Relaxed surfaces of CoN2 (Pnnm)

Miller indices refer to the conventional cell with roughly a = 3.7 Å, b = 4.6 Å, c = 2.7 Å. A slab's termination, or an adsorbate's site, needn't be the most stable one. Unless it was free, the lattice is the bulk crystal's, which may come from another functional.

A (101) slab (10 Co and 20 N atoms, net moment 0.8 μB), relaxed in r2SCAN:
30
Lattice="4.5766 0 0 0 4.595 0 0 0 23.2878" pbc="T T F"
N 2.72 1.892 7.075
N 4.145 4.19 7.075
N 1.846 1.015 7.299
Co 4.544 1.428 7.308
N 0.442 3.313 7.299
Co 2.321 3.726 7.308
N 4.186 1.127 9.186
N 2.679 3.424 9.186
Co 2.304 0.672 9.503
Co 4.561 2.969 9.503
N 0.437 0.282 9.757
N 1.852 2.58 9.757
N 2.704 0.449 11.332
N 4.161 2.747 11.332
Co 0 0.041 11.644
Co 2.288 2.338 11.644
N 0.416 1.93 11.956
N 1.872 4.228 11.956
N 2.725 2.097 13.53
N 4.14 4.394 13.53
Co 0.015 1.708 13.785
Co 2.273 4.005 13.785
N 1.897 1.253 14.102
N 0.391 3.55 14.102
Co 2.256 0.951 15.98
N 4.135 1.364 15.989
Co 0.033 3.249 15.98
N 2.73 3.662 15.989
N 0.432 0.487 16.213
N 1.856 2.784 16.213

A (001) slab (16 Co and 32 N atoms, net moment 8.8 μB), relaxed in r2SCAN:
48
Lattice="4.5766 0 0 0 7.4868 0 0 0 24.6788" pbc="T T F"
N 1.858 3.302 7.069
N 2.719 4.185 7.069
Co 0 3.743 7.163
N 4.122 2.154 8.049
N 0.454 5.333 8.049
Co 2.253 1.862 8.337
Co 2.323 5.625 8.337
N 0.434 1.354 8.382
N 4.142 6.133 8.382
Co 0 0 9.587
N 2.706 0.508 9.59
N 1.87 6.979 9.59
N 1.871 3.253 9.711
N 2.705 4.234 9.711
Co 0 3.743 9.779
N 0.429 1.343 10.985
Co 2.301 1.854 11
N 4.176 2.356 11.006
N 0.4 5.13 11.006
Co 2.276 5.633 11
N 4.148 6.144 10.985
N 2.707 0.502 12.33
N 1.87 3.242 12.349
Co 0 3.743 12.312
N 2.707 4.245 12.349
N 1.87 6.985 12.33
Co 0 0 12.367
N 0.4 1.387 13.673
Co 2.276 1.89 13.679
N 4.148 2.4 13.694
N 0.429 5.087 13.694
Co 2.301 5.597 13.679
N 4.176 6.1 13.673
Co 0 0 14.9
N 2.705 0.49 14.968
N 1.871 6.996 14.968
N 1.87 3.236 15.089
Co 0 3.743 15.092
N 2.706 4.251 15.089
Co 2.323 1.881 16.342
N 4.142 2.389 16.296
N 0.434 5.098 16.296
Co 2.253 5.606 16.342
N 0.454 1.59 16.63
N 4.122 5.897 16.63
Co 0 0 17.515
N 2.719 0.442 17.61
N 1.858 7.045 17.61
